Relaxed point defects in SbMg2ScN4 (P2/c)

Each is one defect in a periodic cell, named by the atoms that it adds and removes. Nearby atoms may have rearranged, and its site needn't be the most stable one. Unless it was free, the lattice is the bulk crystal's, which may come from another functional.

Zn in place of one Sc atom (Mg52N104Sb26Sc25Zn, charge -1), relaxed in r2SCAN+rVV10:
208
Lattice="-5.4612 12.3884 0.0755 -7.1521 -6.1942 -10.0965 -12.8075 0 5.2748" pbc="T T T"
Sb -7.594 -5.381 -8.83
Sc -10.341 -3.821 -8.778
Mg -10.344 -0.795 -8.782
Sc -10.354 2.376 -8.776
Sb -13.088 0.804 -8.736
Mg -13.083 3.86 -8.741
N -6.688 -3.921 -7.63
N -9.349 0.708 -7.554
N -12.167 -3.913 -7.522
N -9.477 -2.291 -7.474
N -14.818 0.713 -7.477
N -12.173 2.276 -7.518
N -9.478 3.892 -7.47
N -14.799 6.914 -7.486
N -14.95 -2.292 -7.382
N -12.303 -0.725 -7.433
N -14.94 3.909 -7.396
N -17.76 5.476 -7.359
N -12.29 5.464 -7.439
Sc -5.807 -2.415 -6.362
Mg -8.559 -3.869 -6.261
Sb -8.557 -0.824 -6.257
Mg -8.565 2.319 -6.254
Sb -8.56 5.372 -6.251
Mg -11.251 6.983 -6.267
Mg -14.034 -3.867 -6.17
Sc -11.297 -2.382 -6.215
Sb -14.038 -0.823 -6.172
Mg -11.296 0.781 -6.215
Mg -14.028 2.326 -6.177
Sc -11.292 3.816 -6.219
Sb -14.02 5.385 -6.184
Mg -16.807 -5.404 -6.085
Sc -16.787 -2.416 -6.068
Mg -16.764 0.782 -6.137
Mg -19.491 2.333 -6.101
Sc -16.759 3.818 -6.139
Sb -19.497 5.388 -6.096
Mg -16.758 6.982 -6.14
N -4.833 -0.713 -5.06
N -13.117 -2.289 -4.956
N -7.645 -2.293 -5.047
N -10.293 -0.726 -4.995
N -7.776 0.713 -4.952
N -13.114 3.908 -4.96
N -7.652 3.903 -5.031
N -10.295 5.464 -4.989
N -10.426 -3.914 -4.911
N -18.606 -2.246 -4.905
N -15.763 -0.723 -4.91
N -13.243 0.713 -4.875
N -10.421 2.276 -4.909
N -18.577 3.914 -4.885
N -15.755 5.474 -4.922
N -13.24 6.912 -4.879
N -10.414 8.469 -4.924
N -18.719 -5.512 -4.824
N -15.905 -3.92 -4.799
N -21.231 -0.712 -4.848
N -18.704 0.733 -4.803
N -21.346 2.281 -4.759
N -15.881 2.282 -4.837
N -24.038 3.894 -4.807
N -21.227 5.467 -4.84
N -18.716 6.917 -4.794
Mg -4.048 -2.331 -3.778
Sc -12.251 -3.82 -3.653
Mg -9.509 -2.334 -3.694
Mg -6.761 -0.798 -3.749
Sb -9.506 0.803 -3.693
Sc -12.239 2.374 -3.655
Sc -6.776 2.372 -3.728
Mg -9.508 3.858 -3.688
Mg -12.231 5.405 -3.663
Mg -6.777 5.401 -3.725
Sb -9.507 7.001 -3.698
Sc -12.234 8.574 -3.678
Zn -17.7 -3.783 -3.572
Mg -20.39 -2.342 -3.569
Mg -15.01 -2.341 -3.587
Mg -17.699 -0.811 -3.58
Mg -12.248 -0.795 -3.648
Sb -14.971 0.808 -3.612
Sc -17.7 2.368 -3.58
Mg -14.969 3.864 -3.619
Mg -17.712 5.406 -3.574
Sb -14.969 7.005 -3.62
Sb -20.43 0.806 -3.545
Mg -20.433 3.862 -3.539
Mg -23.162 5.421 -3.502
Sb -20.46 7.008 -3.525
N -3.261 -0.721 -2.463
N -5.779 0.717 -2.504
N -8.594 2.278 -2.471
N -5.776 6.908 -2.503
N -8.598 8.474 -2.474
N -5.902 -2.287 -2.429
N -8.722 -0.724 -2.388
N -16.697 0.733 -2.356
N -11.235 0.715 -2.432
N -14.053 2.284 -2.398
N -5.904 3.906 -2.421
N -8.721 5.47 -2.387
N -16.697 6.911 -2.359
N -11.236 6.91 -2.436
N -14.054 8.477 -2.403
N -11.365 -2.287 -2.346
N -16.795 -2.247 -2.252
N -14.17 -0.711 -2.308
N -19.518 2.279 -2.32
N -16.824 3.911 -2.274
N -11.364 3.906 -2.349
N -14.182 5.475 -2.317
N -22.143 6.876 -2.255
N -19.518 8.476 -2.313
N -19.639 -0.725 -2.245
N -19.63 5.465 -2.239
Sb -4.991 -0.815 -1.205
Mg -7.722 0.785 -1.163
Mg -2.256 0.786 -1.244
Mg -4.988 2.327 -1.202
Sc -7.722 3.811 -1.16
Sb -4.99 5.378 -1.202
Mg -7.724 6.979 -1.165
Mg -4.991 8.517 -1.202
Sc -7.723 10.009 -1.167
Sc -13.189 -2.379 -1.091
Sb -10.453 -0.815 -1.127
Mg -13.178 0.789 -1.09
Mg -15.912 2.332 -1.056
Mg -10.45 2.326 -1.124
Sc -13.18 3.815 -1.091
Sb -15.913 5.381 -1.057
Sb -10.45 5.379 -1.131
Mg -13.179 6.983 -1.099
Mg -15.914 8.521 -1.056
Mg -10.451 8.521 -1.136
Sc -13.18 10.007 -1.098
Sb -15.911 -0.808 -1.047
Mg -18.637 0.78 -1.019
Sc -18.642 3.814 -1.02
Mg -18.647 6.98 -1.014
Mg -21.384 8.524 -1.003
N -4.076 3.906 0.013
N -12.18 -0.722 0.132
N -6.721 -0.722 0.055
N -4.204 0.716 0.098
N -6.848 2.281 0.144
N -1.383 2.281 0.054
N -9.54 3.907 0.094
N -12.181 5.476 0.125
N -6.721 5.47 0.058
N -4.207 6.905 0.1
N -6.848 8.472 0.14
N -9.541 10.101 0.089
N -6.734 11.66 0.057
N -14.991 -2.284 0.175
N -15.123 0.719 0.246
N -9.665 0.716 0.176
N -12.302 2.282 0.214
N -15 3.91 0.161
N -17.642 5.473 0.206
N -15.125 6.911 0.246
N -9.663 6.911 0.169
N -12.306 8.475 0.211
N -14.998 10.101 0.164
N -17.768 2.283 0.289
N -20.577 6.906 0.334
N -17.767 8.473 0.29
Mg -8.67 -0.789 1.403
Sb -11.394 0.807 1.439
Sb -5.932 0.81 1.359
Sc -8.668 2.379 1.419
Mg -11.393 3.864 1.443
Mg -5.932 3.86 1.361
Mg -8.679 5.396 1.414
Sb -11.391 7.005 1.431
Sc -8.664 8.569 1.397
Mg -11.395 10.059 1.433
Mg -8.651 11.6 1.388
Mg -14.123 -0.792 1.47
Sb -16.856 0.809 1.507
Sc -14.119 2.374 1.475
Mg -16.853 3.862 1.506
Mg -14.126 5.403 1.464
Sb -16.855 7.002 1.508
Sc -19.591 8.567 1.54
Sc -14.124 8.571 1.471
Mg -16.856 10.054 1.508
N -7.661 0.719 2.618
N -10.607 -0.727 2.732
N -13.131 0.714 2.683
N -15.944 2.28 2.724
N -10.487 2.276 2.665
N -10.61 5.483 2.725
N -13.127 6.915 2.688
N -15.943 8.474 2.725
N -10.481 8.48 2.65
N -13.259 3.911 2.764
N -16.069 5.473 2.808
N -13.25 10.104 2.776
N -18.711 10.099 2.852
Mg -12.327 2.33 4.02
Sc -15.061 3.816 4.031
Sb -12.338 5.387 3.987
Mg -15.072 6.983 4.033
Sc -15.073 10.013 4.036
Sb -17.805 11.567 4.07

Zn in place of one Sc atom (Mg52N104Sb26Sc25Zn, charge +1), relaxed in r2SCAN+rVV10:
208
Lattice="-5.4612 12.3884 0.0755 -7.1521 -6.1942 -10.0965 -12.8075 0 5.2748" pbc="T T T"
Sb -7.596 -5.384 -8.83
Sc -10.343 -3.826 -8.779
Mg -10.344 -0.795 -8.782
Sc -10.356 2.37 -8.775
Sb -13.088 0.805 -8.735
Mg -13.083 3.86 -8.741
N -6.68 -3.919 -7.639
N -9.351 0.708 -7.553
N -12.171 -3.91 -7.52
N -9.477 -2.294 -7.471
N -14.819 0.714 -7.476
N -12.174 2.278 -7.52
N -9.478 3.891 -7.469
N -14.8 6.916 -7.483
N -14.954 -2.294 -7.376
N -12.303 -0.725 -7.435
N -14.943 3.909 -7.394
N -17.762 5.479 -7.36
N -12.292 5.465 -7.441
Sc -5.807 -2.407 -6.358
Mg -8.566 -3.868 -6.256
Sb -8.556 -0.823 -6.257
Mg -8.568 2.318 -6.252
Mg -11.251 6.983 -6.268
Mg -14.032 -3.866 -6.173
Sc -11.299 -2.371 -6.215
Sb -14.039 -0.819 -6.172
Mg -11.299 0.783 -6.213
Mg -14.031 2.327 -6.176
Sc -11.295 3.82 -6.216
Sb -14.021 5.384 -6.182
Sb -8.561 5.37 -6.249
Mg -16.806 -5.402 -6.088
Sc -16.793 -2.4 -6.075
Mg -16.766 0.785 -6.137
Mg -19.492 2.335 -6.102
Sc -16.761 3.823 -6.14
Sb -19.5 5.387 -6.096
Mg -16.761 6.984 -6.139
N -7.644 -2.294 -5.05
N -4.835 -0.715 -5.06
N -13.121 -2.29 -4.957
N -10.294 -0.728 -4.994
N -7.776 0.713 -4.952
N -13.115 3.908 -4.96
N -7.652 3.902 -5.031
N -10.297 5.463 -4.988
N -10.427 -3.913 -4.91
N -18.607 -2.242 -4.902
N -15.765 -0.723 -4.909
N -13.244 0.715 -4.875
N -10.422 2.275 -4.908
N -18.578 3.916 -4.883
N -15.759 5.475 -4.919
N -13.241 6.915 -4.882
N -10.416 8.469 -4.924
N -18.717 -5.506 -4.822
N -15.919 -3.918 -4.789
N -21.232 -0.714 -4.846
N -18.705 0.734 -4.804
N -21.348 2.282 -4.758
N -15.884 2.283 -4.835
N -24.038 3.898 -4.807
N -21.229 5.467 -4.837
N -18.721 6.921 -4.794
Mg -4.049 -2.332 -3.777
Sc -12.25 -3.825 -3.65
Mg -9.509 -2.334 -3.693
Mg -6.763 -0.798 -3.747
Sb -9.508 0.804 -3.691
Sc -12.239 2.37 -3.653
Sc -6.778 2.367 -3.727
Mg -9.51 3.857 -3.687
Mg -12.231 5.405 -3.663
Mg -6.778 5.4 -3.724
Sb -9.509 6.999 -3.697
Sc -12.234 8.568 -3.676
Zn -17.706 -3.803 -3.587
Mg -20.389 -2.341 -3.57
Mg -15.016 -2.34 -3.586
Mg -17.702 -0.812 -3.575
Mg -12.25 -0.794 -3.645
Sb -14.972 0.809 -3.61
Sc -17.699 2.366 -3.58
Mg -14.968 3.865 -3.619
Mg -17.712 5.405 -3.572
Sb -14.969 7.004 -3.618
Sb -20.431 0.806 -3.544
Mg -20.433 3.862 -3.539
Mg -23.159 5.418 -3.503
Sb -20.463 7.005 -3.521
N -3.261 -0.72 -2.464
N -5.781 0.717 -2.502
N -8.595 2.28 -2.471
N -5.779 6.909 -2.502
N -8.599 8.477 -2.476
N -5.904 -2.289 -2.428
N -8.722 -0.723 -2.39
N -16.7 0.731 -2.353
N -11.237 0.715 -2.43
N -14.055 2.287 -2.398
N -5.906 3.904 -2.418
N -8.722 5.471 -2.388
N -16.701 6.911 -2.357
N -11.238 6.911 -2.435
N -14.054 8.479 -2.404
N -11.366 -2.289 -2.345
N -14.171 -0.71 -2.31
N -19.519 2.28 -2.322
N -16.827 3.908 -2.272
N -11.365 3.905 -2.346
N -14.183 5.476 -2.317
N -22.146 6.875 -2.254
N -19.522 8.479 -2.314
N -16.797 -2.247 -2.25
N -19.639 -0.725 -2.247
N -19.631 5.465 -2.239
Sb -4.994 -0.814 -1.206
Mg -7.725 0.787 -1.163
Mg -2.258 0.787 -1.244
Mg -4.99 2.328 -1.202
Sc -7.725 3.818 -1.16
Sb -4.992 5.38 -1.203
Mg -7.727 6.981 -1.164
Mg -4.994 8.518 -1.201
Sc -7.726 10.014 -1.168
Sc -13.189 -2.372 -1.09
Sb -10.453 -0.814 -1.128
Mg -13.179 0.791 -1.089
Mg -15.913 2.332 -1.054
Mg -10.453 2.327 -1.123
Sc -13.182 3.82 -1.093
Sb -15.914 5.382 -1.056
Sb -10.453 5.381 -1.13
Mg -13.181 6.984 -1.099
Mg -15.916 8.522 -1.054
Mg -10.454 8.522 -1.136
Sc -13.182 10.013 -1.097
Sb -15.909 -0.804 -1.045
Mg -18.639 0.782 -1.018
Sc -18.644 3.818 -1.017
Mg -18.65 6.981 -1.013
Mg -21.388 8.523 -1.001
N -4.078 3.908 0.014
N -12.181 -0.722 0.133
N -6.723 -0.722 0.057
N -4.204 0.718 0.098
N -6.85 2.283 0.146
N -1.384 2.282 0.056
N -9.541 3.908 0.094
N -12.183 5.475 0.127
N -6.724 5.468 0.061
N -4.206 6.908 0.099
N -6.85 8.472 0.141
N -9.542 10.102 0.088
N -6.733 11.659 0.058
N -14.992 -2.283 0.173
N -15.123 0.722 0.248
N -9.665 0.72 0.177
N -12.305 2.283 0.217
N -15.001 3.911 0.161
N -17.645 5.471 0.208
N -15.126 6.913 0.245
N -9.663 6.915 0.168
N -12.308 8.476 0.212
N -14.999 10.102 0.163
N -17.769 2.282 0.291
N -20.579 6.908 0.331
N -17.768 8.474 0.291
Mg -8.67 -0.789 1.403
Sb -11.395 0.808 1.439
Sb -5.934 0.81 1.359
Sc -8.669 2.373 1.417
Mg -11.395 3.865 1.441
Mg -5.931 3.861 1.359
Mg -8.679 5.398 1.413
Sb -11.391 7.006 1.43
Sc -8.664 8.566 1.397
Mg -11.395 10.06 1.433
Mg -8.651 11.599 1.388
Mg -14.123 -0.792 1.471
Sb -16.857 0.809 1.51
Sc -14.122 2.372 1.474
Mg -16.854 3.862 1.506
Mg -14.126 5.404 1.464
Sb -16.856 7.003 1.508
Sc -19.59 8.563 1.542
Sc -14.125 8.568 1.469
Mg -16.856 10.056 1.508
N -7.664 0.721 2.624
N -10.482 8.483 2.649
N -10.607 -0.724 2.732
N -13.132 0.716 2.687
N -15.944 2.284 2.725
N -10.488 2.282 2.665
N -10.609 5.484 2.726
N -13.128 6.916 2.688
N -15.943 8.477 2.724
N -13.26 3.911 2.767
N -16.071 5.474 2.808
N -13.252 10.103 2.777
N -18.714 10.097 2.854
Mg -12.332 2.332 4.018
Sc -15.066 3.821 4.03
Sb -12.343 5.392 3.983
Mg -15.075 6.985 4.033
Sc -15.074 10.018 4.035
Sb -17.806 11.567 4.067
